Relaxed structures: amorphous Co40Fe40Hf20

A learned potential made each cell by melting and quenching, and DFT then relaxed it at 0 K.

A cell of the glass, with its volume free (Co40Fe40Hf20), relaxed in r2SCAN:
100
Lattice="10.9923 0 0 0 10.9923 0 0 0 10.9923" pbc="T T T"
Fe 9.65 4.453 0.033
Fe 9.537 10.129 0.032
Co 1.253 0.54 0.649
Co 9.982 2.174 0.671
Co 8.014 8.18 0.7
Hf 3.226 9.451 0.738
Fe 5.671 8.532 0.761
Fe 0.65 9.205 0.759
Fe 7.372 3.841 0.971
Hf 0.885 6.239 1.021
Fe 3.551 6.695 1.065
Co 7.901 1.304 1.346
Co 3.547 1.704 1.56
Co 4.589 3.96 1.555
Fe 5.475 10.922 1.691
Co 2.415 4.377 2.031
Hf 5.98 6.258 2.047
Fe 7.731 10.062 2.08
Co 10.758 4.069 2.194
Hf 8.944 5.951 2.192
Fe 9.903 8.502 2.225
Hf 10.266 0.286 2.55
Fe 1.311 2.169 2.489
Co 5.836 2.192 2.618
Fe 2.341 10.748 2.72
Fe 1.826 8.275 2.816
Co 4.566 8.579 2.874
Co 0.337 6.554 3.349
Fe 7.415 7.952 3.251
Hf 8.362 3.086 3.407
Fe 5.863 4.332 3.642
Co 4.537 0.444 3.84
Co 7.261 0.658 3.839
Hf 3.334 6.161 3.794
Co 10.675 2.482 4.127
Hf 3.44 2.926 4.1
Fe 1.11 4.498 4.147
Fe 8.757 9.69 4.24
Fe 0.344 9.416 4.263
Co 6.153 9.623 4.395
Co 1.432 0.644 4.543
Fe 9.49 7.406 4.45
Co 9.863 4.948 4.762
Fe 7.525 5.68 4.82
Fe 5.574 7.285 4.901
Hf 3.337 9.294 5.084
Fe 10.081 0.432 5.297
Hf 6.217 2.513 5.612
Hf 0.97 7.187 5.709
Co 4.959 4.907 5.767
Co 7.567 8.194 5.834
Co 9.091 2.371 6.037
Fe 5.398 0.064 6.128
Co 3.249 1.002 6.055
Fe 2.48 4.886 6.09
Hf 0.983 2.556 6.228
Fe 7.762 10.777 6.238
Co 9.88 9.066 6.32
Fe 3.791 6.981 6.541
Fe 9.103 6.584 6.607
Co 3.659 3.055 6.943
Co 8.087 4.31 6.876
Fe 10.899 4.983 6.944
Hf 0.992 10.473 6.946
Fe 5.587 8.885 7.148
Hf 6.486 6.283 7.594
Fe 2.358 8.554 7.727
Fe 9.553 0.405 7.807
Co 7.541 1.925 7.914
Co 3.731 10.414 7.91
Co 5.828 3.631 8.037
Fe 4.874 1.45 8.107
Fe 4.015 5.109 8.092
Fe 1.95 6.283 8.066
Co 10.819 7.366 8.073
Co 1.779 3.926 8.371
Co 6.637 10.796 8.378
Fe 2.125 1.523 8.508
Hf 8.425 8.781 8.46
Hf 10.114 3.009 8.668
Co 9.114 5.703 8.769
Co 10.866 9.383 9.131
Hf 4.034 7.628 9.36
Co 3.79 3.13 9.515
Fe 7.685 3.902 9.464
Fe 0.32 5.401 9.543
Co 2.044 10.123 9.555
Co 0.057 0.701 9.666
Co 6.454 8.067 9.664
Fe 4.986 10.21 9.9
Fe 8.501 1.189 9.979
Co 1.46 7.7 9.986
Co 2.751 5.35 10.267
Co 3.403 0.904 10.361
Hf 5.392 5.073 10.359
Fe 7.753 6.176 10.566
Fe 9.97 7.412 10.552
Hf 5.881 1.914 10.688
Co 7.149 10.347 10.76
Hf 1.457 3.103 10.914

A cell of the glass, with its volume free (Co40Fe40Hf20), relaxed in r2SCAN:
100
Lattice="11.0051 0 0 0 11.0051 0 0 0 11.0051" pbc="T T T"
Co 10.305 2.213 0.147
Fe 1.948 5.569 0.108
Co 8.338 0.408 0.267
Hf 1.939 9.882 0.379
Fe 3.755 3.123 0.844
Fe 6.287 9.84 0.783
Co 9.475 7.365 0.862
Co 10.822 0.128 1.069
Fe 4.294 5.936 1.075
Fe 4.41 8.522 1.267
Fe 1.554 1.786 1.396
Fe 7.961 2.886 1.404
Fe 8.644 5.307 1.427
Fe 6.908 7.302 1.469
Fe 2.314 7.291 1.705
Fe 4.148 0.215 1.837
Fe 10.726 3.739 1.786
Fe 0.174 6.138 2.026
Co 0.193 8.645 2.127
Co 6.939 0.636 2.222
Co 5.55 2.576 2.245
Hf 8.713 9.549 2.19
Fe 1.981 4.204 2.308
Hf 9.616 1.434 2.819
Co 4.155 4.418 2.937
Hf 6.601 5.007 3.032
Co 4.65 6.971 3.141
Fe 2.975 8.943 3.216
Hf 1.314 10.927 3.286
Fe 3.355 1.971 3.377
Hf 5.79 9.323 3.449
Co 9.184 4.19 3.514
Co 2.541 6.103 3.733
Co 7.365 2.488 3.816
Co 0.776 2.641 3.819
Hf 9.211 6.904 3.898
Co 5.554 0.853 4.124
Fe 0.37 4.969 4.183
Fe 0.915 7.783 4.15
Co 7.855 0.159 4.464
Fe 10.206 9.581 4.475
Co 5.237 3.107 4.636
Co 3.66 10.57 4.731
Fe 6.513 7.067 4.919
Co 4.837 5.439 5.144
Fe 8.016 8.903 5.12
Fe 10.745 0.973 5.179
Hf 2.668 3.915 5.245
Co 9.158 2.61 5.317
Co 1.983 1.346 5.565
Hf 3.596 7.793 5.561
Co 9.624 5.263 5.844
Hf 7.219 4.387 6.009
Fe 4.241 1.41 6.064
Fe 1.108 6.24 6.13
Hf 1.328 9.833 6.162
Fe 6.809 1.673 6.259
Fe 0.135 3.443 6.476
Co 10.387 8.092 6.549
Hf 5.956 10.048 6.531
Hf 9.159 10.762 6.704
Co 4.864 3.461 6.997
Fe 5.521 7.279 7.118
Fe 3.666 5.496 7.284
Hf 8.088 7.183 7.296
Fe 0.339 1.008 7.52
Co 8.903 2.393 7.559
Fe 10.524 5.654 7.86
Hf 2.465 2.368 7.968
Co 4.111 8.908 8.179
Co 4.873 0.959 8.333
Fe 5.982 5.289 8.328
Co 1.653 4.745 8.374
Hf 1.739 7.488 8.377
Co 7.441 0.759 8.513
Co 6.581 2.936 8.478
Fe 8.408 4.558 8.499
Co 0.185 9.724 8.604
Fe 2.579 10.631 8.551
Co 8.607 9.431 8.677
Co 10.746 2.976 8.843
Fe 10.015 7.629 9.218
Fe 6.379 9.936 9.26
Fe 9.694 0.578 9.359
Fe 4.358 3.301 9.415
Fe 3.817 5.572 9.698
Co 0.968 0.95 9.898
Co 8.364 2.643 10.042
Fe 8.093 6.353 10.027
Hf 5.675 7.511 9.956
Co 4.327 10.121 10.317
Co 3.221 1.231 10.431
Hf 10.431 5.067 10.449
Co 3.177 7.814 10.423
Fe 1.65 3.286 10.48
Co 7.951 8.663 10.724
Co 10.203 9.464 10.743
Hf 5.92 1.391 10.797
Hf 6.359 4.472 10.907
Co 0.692 7.569 10.888

A cell of the glass, with its volume free (Co40Fe40Hf20), relaxed in r2SCAN:
100
Lattice="11.0002 0 0 0 11.0002 0 0 0 11.0002" pbc="T T T"
Hf 0.383 1.747 0.076
Hf 1.433 9.194 0.111
Fe 9.892 10.322 0.126
Co 5.822 7.255 0.449
Hf 5.207 0.701 0.472
Co 7.752 0.732 0.54
Co 2.928 2.048 0.604
Fe 8.949 3.215 0.674
Fe 4.977 3.443 0.866
Co 0.854 3.781 1.378
Hf 1.535 6.384 1.391
Fe 4.39 5.735 1.484
Co 2.498 10.905 1.598
Co 6.862 5.229 1.652
Fe 7.87 7.551 1.743
Co 10.288 8.27 1.688
Co 6.025 9.367 1.66
Fe 3.611 8.211 1.76
Co 6.851 2.534 1.885
Hf 9.714 5.526 1.933
Fe 8.488 9.934 2.035
Fe 3.032 3.976 2.205
Fe 0.127 10.805 2.239
Fe 9.016 1.288 2.538
Co 1.527 8.686 2.845
Co 6.624 0.332 2.906
Co 4.608 1.997 2.861
Co 10.465 2.971 3.084
Hf 1.936 1.845 3.247
Co 8.222 3.715 3.271
Hf 4.264 10.35 3.395
Hf 5.438 7.33 3.476
Fe 1.065 4.641 3.56
Fe 3.026 6.041 3.578
Hf 5.387 4.251 3.863
Co 0.227 6.842 3.85
Fe 7.161 9.249 3.974
Hf 9.969 9.034 4.086
Hf 8.034 6.225 4.238
Co 1.614 10.491 4.296
Fe 6.857 2.045 4.46
Fe 3.052 8.137 4.529
Co 10.799 1.002 4.577
Fe 8.522 0.18 4.65
Co 2.963 3.777 4.697
Co 10.031 4.848 4.713
Co 4.251 1.632 5.147
Fe 9.179 2.546 5.278
Fe 0.68 3.185 5.542
Fe 1.026 8.598 5.635
Co 7.433 4.023 5.751
Co 6.144 5.955 5.944
Fe 3.953 6.055 5.853
Co 5.11 8.439 5.913
Fe 3.352 10.244 5.929
Co 2.056 1.31 6.015
Hf 6.086 10.833 5.953
Fe 7.407 7.935 6.111
Hf 1.279 5.867 6.228
Fe 9.817 7.082 6.163
Co 0.127 10.615 6.429
Fe 9.086 9.528 6.479
Co 5.911 2.409 6.794
Fe 9.883 4.332 6.936
Co 2.947 8.037 6.932
Co 8.214 0.848 6.985
Hf 3.36 3.58 7.165
Fe 7.993 5.711 7.388
Fe 4.105 0.992 7.628
Hf 10.675 1.812 7.692
Co 2.122 10.455 7.811
Co 7.906 3.002 7.94
Co 7.007 9.525 7.945
Fe 5.943 4.469 8.054
Hf 0.237 8.48 8.15
Co 3.155 6 8.244
Fe 4.673 9.794 8.244
Co 0.892 4.15 8.45
Fe 8.578 7.787 8.385
Co 10.23 6.034 8.51
Hf 5.533 7.212 8.459
Fe 9.205 10.259 8.707
Fe 6.587 0.734 8.864
Fe 2.162 1.959 8.94
Co 2.871 8.491 9.09
Co 9.521 3.742 9.321
Fe 0.414 10.899 9.334
Fe 4.651 2.507 9.431
Fe 1.324 6.56 9.58
Fe 8.911 1.384 9.712
Co 3.082 0.114 9.994
Co 5.27 5.131 10.236
Hf 7.896 5.745 10.228
Fe 6.9 3 10.282
Hf 2.7 4.304 10.345
Hf 7.362 9.155 10.467
Co 3.528 6.94 10.632
Fe 10.084 7.446 10.584
Co 10.87 4.967 10.671
Fe 4.434 9.191 10.741

A cell of the glass, with its volume free (Co40Fe40Hf20), relaxed in r2SCAN:
100
Lattice="10.991 0 0 0 10.991 0 0 0 10.991" pbc="T T T"
Fe 2.285 0.699 0.031
Hf 10.983 2.625 0.247
Hf 5.869 4.209 0.184
Hf 5.667 7.363 0.308
Co 8.392 3.582 0.404
Co 8.853 0.974 0.547
Hf 6.684 10.29 0.497
Co 3.509 5.444 0.645
Co 0.2 10.839 0.707
Fe 8.375 7.873 0.828
Co 1.27 6.928 1.132
Hf 10.084 5.588 1.242
Co 3.287 7.853 1.324
Fe 1.594 4.28 1.572
Fe 10.592 8.531 1.645
Fe 6.454 1.716 1.708
Co 7.519 5.856 1.704
Fe 4.388 0.408 2.055
Co 1.707 1.762 2.11
Co 4.863 9.091 2.33
Hf 2.019 10.021 2.292
Hf 3.997 3.11 2.37
Co 8.726 9.976 2.377
Fe 5.267 5.912 2.451
Fe 10.403 0.878 2.591
Fe 8.555 2.347 2.612
Co 10.77 3.321 2.691
Fe 6.647 3.857 2.742
Co 6.913 8.116 2.666
Hf 2.794 5.959 3.152
Co 9.296 7.209 3.232
Co 8.856 4.666 3.331
Co 6.577 10.461 3.348
Fe 0.876 7.857 3.599
Co 3.133 8.414 3.907
Co 1.731 3.423 3.973
Co 7.11 6.081 4.037
Fe 10.43 9.687 4
Co 2.796 1.148 4.08
Co 5.561 1.701 4.092
Fe 4.33 10.431 4.293
Co 4.976 4.586 4.414
Hf 0.171 5.513 4.476
Co 0.453 1.178 4.683
Hf 8.594 0.652 4.751
Fe 9.983 3.042 4.824
Hf 5.026 7.376 4.921
Hf 8.013 8.563 5.002
Hf 7.335 3.611 5.287
Fe 3.613 2.874 5.389
Hf 1.777 9.969 5.449
Co 8.921 5.795 5.585
Fe 2.954 5.137 5.662
Fe 2.157 7.349 5.876
Fe 10.614 7.896 5.872
Fe 6.235 10.869 5.85
Fe 1.015 3.424 6.229
Co 6.643 6.159 6.438
Co 4.316 9.388 6.435
Co 10.419 10.315 6.403
Fe 3.795 0.723 6.485
Co 5.561 2.328 6.633
Co 1.499 1.203 6.911
Fe 10.016 1.603 6.927
Co 4.897 4.69 6.996
Fe 9.578 3.978 7.07
Co 6.378 8.455 7.146
Fe 8.152 10.071 7.21
Fe 0.161 5.707 7.314
Co 7.664 1.666 7.469
Co 4.074 7.096 7.471
Co 2.98 3.257 7.679
Co 2.379 5.493 7.807
Hf 8.68 6.98 7.867
Fe 1.085 7.65 8.202
Hf 7.231 4.125 8.432
Fe 10.131 9.083 8.375
Hf 2.752 9.687 8.382
Hf 5.665 0.109 8.541
Fe 0.627 3.074 8.578
Fe 6.018 6.466 8.8
Co 2.952 1.25 8.887
Fe 4.922 2.739 8.921
Hf 0.155 0.337 9.112
Fe 5.196 8.679 9.104
Co 8.421 0.144 9.204
Fe 9.252 2.41 9.219
Co 4.168 5.054 9.334
Fe 9.772 4.741 9.488
Co 7.593 8.726 9.49
Fe 3.223 7.334 9.842
Hf 1.31 5.358 10.055
Fe 7.033 1.88 10.198
Fe 10.256 7.379 10.152
Co 7.954 6.031 10.306
Co 2.93 3.164 10.549
Fe 1.243 8.931 10.594
Fe 9.456 9.716 10.727
Fe 4.689 1.416 10.916
Fe 3.889 9.782 10.945
